Relaxed crystal structures

LiTmTa5 (P63/mmc), relaxed in r2SCAN:
{"group": "P6_3/mmc", "cell": {"a": 4.699, "c": 13.667}, "sites": [["Li", "2c", "1/3", "2/3", 0.25], ["Tm", "2b", 0, 0, 0.25], ["Ta", "2a", 0, 0, 0], ["Ta", "4f", "1/3", "2/3", 0.0637], ["Ta", "4f", "1/3", "2/3", 0.6305]]}

LiTmTa5 (P4mm), relaxed in r2SCAN:
{"group": "P4mm", "cell": {"a": 3.322, "c": 25.167}, "sites": [["Ta", "1a", 0, 0, 0], ["Ta", "1b", 0.5, 0.5, 0.0581], ["Ta", "1a", 0, 0, 0.123], ["Ta", "1b", 0.5, 0.5, 0.1899], ["Ta", "1a", 0, 0, 0.255], ["Ta", "1b", 0.5, 0.5, 0.3205], ["Ta", "1a", 0, 0, 0.3858], ["Ta", "1b", 0.5, 0.5, 0.4523], ["Ta", "1a", 0, 0, 0.5172], ["Ta", "1b", 0.5, 0.5, 0.5771], ["Tm", "1a", 0, 0, 0.6612], ["Tm", "1b", 0.5, 0.5, 0.7684], ["Li", "1a", 0, 0, 0.8646], ["Li", "1b", 0.5, 0.5, 0.927]]}

LiTmTa5 (P4mm), relaxed in r2SCAN:
{"group": "P4mm", "cell": {"a": 3.321, "c": 126.965}, "sites": [["Ta", "1a", 0, 0, 0], ["Ta", "1b", 0.5, 0.5, 0.0115], ["Ta", "1a", 0, 0, 0.0244], ["Ta", "1b", 0.5, 0.5, 0.0376], ["Ta", "1a", 0, 0, 0.0504], ["Ta", "1b", 0.5, 0.5, 0.0634], ["Ta", "1a", 0, 0, 0.0764], ["Ta", "1b", 0.5, 0.5, 0.0893], ["Ta", "1a", 0, 0, 0.1023], ["Ta", "1b", 0.5, 0.5, 0.1152], ["Ta", "1a", 0, 0, 0.1282], ["Ta", "1b", 0.5, 0.5, 0.1411], ["Ta", "1a", 0, 0, 0.154], ["Ta", "1b", 0.5, 0.5, 0.167], ["Ta", "1a", 0, 0, 0.1799], ["Ta", "1b", 0.5, 0.5, 0.1928], ["Ta", "1a", 0, 0, 0.2058], ["Ta", "1b", 0.5, 0.5, 0.2187], ["Ta", "1a", 0, 0, 0.2316], ["Ta", "1b", 0.5, 0.5, 0.2446], ["Ta", "1a", 0, 0, 0.2575], ["Ta", "1b", 0.5, 0.5, 0.2704], ["Ta", "1a", 0, 0, 0.2834], ["Ta", "1b", 0.5, 0.5, 0.2963], ["Ta", "1a", 0, 0, 0.3093], ["Ta", "1b", 0.5, 0.5, 0.3222], ["Ta", "1a", 0, 0, 0.3351], ["Ta", "1b", 0.5, 0.5, 0.3481], ["Ta", "1a", 0, 0, 0.361], ["Ta", "1b", 0.5, 0.5, 0.374], ["Ta", "1a", 0, 0, 0.3869], ["Ta", "1b", 0.5, 0.5, 0.3998], ["Ta", "1a", 0, 0, 0.4128], ["Ta", "1b", 0.5, 0.5, 0.4257], ["Ta", "1a", 0, 0, 0.4386], ["Ta", "1b", 0.5, 0.5, 0.4516], ["Ta", "1a", 0, 0, 0.4645], ["Ta", "1b", 0.5, 0.5, 0.4775], ["Ta", "1a", 0, 0, 0.4904], ["Ta", "1b", 0.5, 0.5, 0.5033], ["Ta", "1a", 0, 0, 0.5163], ["Ta", "1b", 0.5, 0.5, 0.5292], ["Ta", "1a", 0, 0, 0.5421], ["Ta", "1b", 0.5, 0.5, 0.555], ["Ta", "1a", 0, 0, 0.5681], ["Ta", "1b", 0.5, 0.5, 0.581], ["Ta", "1a", 0, 0, 0.5938], ["Ta", "1b", 0.5, 0.5, 0.6071], ["Ta", "1a", 0, 0, 0.62], ["Ta", "1b", 0.5, 0.5, 0.6318], ["Tm", "1a", 0, 0, 0.6484], ["Tm", "1b", 0.5, 0.5, 0.6699], ["Tm", "1a", 0, 0, 0.6901], ["Tm", "1b", 0.5, 0.5, 0.7106], ["Tm", "1a", 0, 0, 0.7311], ["Tm", "1b", 0.5, 0.5, 0.7516], ["Tm", "1a", 0, 0, 0.7721], ["Tm", "1b", 0.5, 0.5, 0.7926], ["Tm", "1a", 0, 0, 0.8131], ["Tm", "1b", 0.5, 0.5, 0.8331], ["Li", "1a", 0, 0, 0.8522], ["Li", "1b", 0.5, 0.5, 0.8668], ["Li", "1a", 0, 0, 0.8819], ["Li", "1b", 0.5, 0.5, 0.8968], ["Li", "1a", 0, 0, 0.9117], ["Li", "1b", 0.5, 0.5, 0.9268], ["Li", "1a", 0, 0, 0.9418], ["Li", "1b", 0.5, 0.5, 0.9568], ["Li", "1a", 0, 0, 0.9721], ["Li", "1b", 0.5, 0.5, 0.9853]]}

LiTmTa5 (P4/nmm), relaxed in r2SCAN:
{"group": "P4/nmm", "origin": 2, "cell": {"a": 3.328, "c": 75.96}, "sites": [["Li", "2c", 0.25, 0.25, 0.0122], ["Li", "2c", 0.25, 0.25, 0.0608], ["Li", "2c", 0.25, 0.25, 0.9631], ["Tm", "2c", 0.25, 0.25, 0.1251], ["Tm", "2c", 0.25, 0.25, 0.8387], ["Tm", "2c", 0.25, 0.25, 0.9076], ["Ta", "2c", 0.25, 0.25, 0.1888], ["Ta", "2c", 0.25, 0.25, 0.2301], ["Ta", "2c", 0.25, 0.25, 0.2735], ["Ta", "2c", 0.25, 0.25, 0.3168], ["Ta", "2c", 0.25, 0.25, 0.3598], ["Ta", "2c", 0.25, 0.25, 0.403], ["Ta", "2c", 0.25, 0.25, 0.4461], ["Ta", "2c", 0.25, 0.25, 0.4892], ["Ta", "2c", 0.25, 0.25, 0.5324], ["Ta", "2c", 0.25, 0.25, 0.5755], ["Ta", "2c", 0.25, 0.25, 0.6186], ["Ta", "2c", 0.25, 0.25, 0.6617], ["Ta", "2c", 0.25, 0.25, 0.7049], ["Ta", "2c", 0.25, 0.25, 0.7479], ["Ta", "2c", 0.25, 0.25, 0.7915]]}
